Relaxed structures from a DFT study of a free-standing (011) film of 5 cation layers cut from non-polar orthorhombic (Pbcn) HfO2; indexed on a 4.9 × 5.7 × 5.2 Å cell, bare

They can include metastable forms, forms that only their symmetry keeps from distorting, and reference structures, such as a clean host or a free molecule. Many lattices were held, and may come from another functional. Learned potentials proposed many of the starting structures, and made any amorphous part.

A film (10 Hf and 20 O atoms), relaxed in r2SCAN+rVV10:
30
Lattice="4.8995 0 0 0 7.7247 0 0 0 23.1" pbc="T T F"
O 0.633 7.512 7.019
O 3.587 2.846 7.5
O 1.308 4.457 7.776
Hf 4.634 1.296 7.988
Hf 0.07 5.929 8.062
O 3.437 7.432 8.381
O 1.36 1.714 9.04
Hf 2.461 3.516 9.034
O 3.78 4.955 9.529
O 0.961 6.489 9.775
Hf 2.381 0.198 9.979
O 3.761 1.857 10.084
O 1.14 3.805 10.818
Hf 4.829 5.429 11.344
O 3.517 6.99 11.398
O 1.373 0.802 11.702
Hf 0.06 2.362 11.756
O 3.749 3.986 12.282
O 1.128 5.935 13.016
Hf 2.508 7.594 13.121
O 3.928 1.303 13.325
O 1.109 2.837 13.572
Hf 2.428 4.276 14.066
O 3.529 6.077 14.061
O 1.452 0.359 14.72
Hf 4.819 1.863 15.038
Hf 0.255 6.496 15.112
O 3.581 3.335 15.324
O 1.302 4.945 15.6
O 4.255 0.279 16.081

A film (10 Hf and 20 O atoms), relaxed in r2SCAN+rVV10:
30
Lattice="4.8995 0 0 0 7.7247 0 0 0 23.3" pbc="T T F"
O 1.009 2.354 6.979
Hf 2.427 3.686 7.43
O 3.796 5.124 7.35
O 0.943 7.265 7.956
Hf 0.208 1.273 8.472
O 3.459 2.613 8.661
O 1.412 4.357 8.949
Hf 4.796 5.885 8.896
O 3.726 7.597 9.417
O 1.311 1.632 10.07
Hf 2.505 3.421 10.512
O 3.814 4.919 10.541
O 1.081 6.392 10.783
Hf 2.465 0.106 10.986
O 3.573 1.93 11.39
O 1.124 3.738 11.911
Hf 0.016 5.562 12.314
O 3.531 7 12.516
O 1.365 0.747 12.76
Hf 0.056 2.246 12.786
O 3.761 4.036 13.229
O 1.277 5.795 13.883
O 3.863 1.309 14.35
Hf 2.347 7.506 14.405
O 1.01 3.054 14.638
Hf 2.658 4.393 14.828
O 3.394 6.126 15.345
Hf 4.877 1.981 15.869
O 1.349 0.545 15.951
O 3.46 3.312 16.321
